Relaxed crystal structures

SrCu (P63/mmc), relaxed in rev-vdW-DF2:
{"group": "P6_3/mmc", "cell": {"a": 4.302, "c": 15.224}, "sites": [["Sr", "4f", "1/3", "2/3", 0.62], ["Cu", "2b", 0, 0, 0.25], ["Cu", "2c", "1/3", "2/3", 0.25]]}
